Relaxed structures from a DFT study of gaseous P(OEt); name: ethoxophosphorus

They can include metastable forms and fragments. An ion may have rearranged or come apart. Learned potentials proposed many of the starting structures.

The neutral form of P(OEt) (2 C, 5 H, 1 O and 1 P atoms, triplet), relaxed in ωB97X-D3(BJ):
9
pbc="F F F"
P 2.794 0.369 -0.646
C -0.953 -0.493 0.259
C 0.179 0.451 -0.085
O 1.376 -0.323 -0.275
H -0.728 -1.041 1.176
H -1.876 0.073 0.407
H -1.109 -1.212 -0.547
H -0.032 1.004 -1.006
H 0.35 1.174 0.719

The cation of P(OEt) (2 C, 5 H, 1 O and 1 P atoms, charge +1, doublet), relaxed in ωB97X-D3(BJ):
9
pbc="F F F"
P -2.086 -0.475 -1.293
C 0.781 0.389 -0.336
C -0.128 -0.227 0.687
O -1.474 -0.589 0.085
H 1.002 -0.301 -1.154
H 0.376 1.323 -0.733
H 1.725 0.624 0.162
H -0.41 0.438 1.502
H 0.214 -1.182 1.082

The anion of P(OEt) (2 C, 5 H, 1 O and 1 P atoms, charge -1, doublet), relaxed in ωB97X-D3(BJ):
9
pbc="F F F"
P 2.028 0.192 -1.621
C -0.501 -0.72 0.45
C -0.082 0.662 -0.038
O 1.315 0.762 -0.168
H -1.59 -0.788 0.561
H -0.169 -1.465 -0.277
H -0.033 -0.94 1.415
H -0.561 0.868 -1.006
H -0.407 1.429 0.683
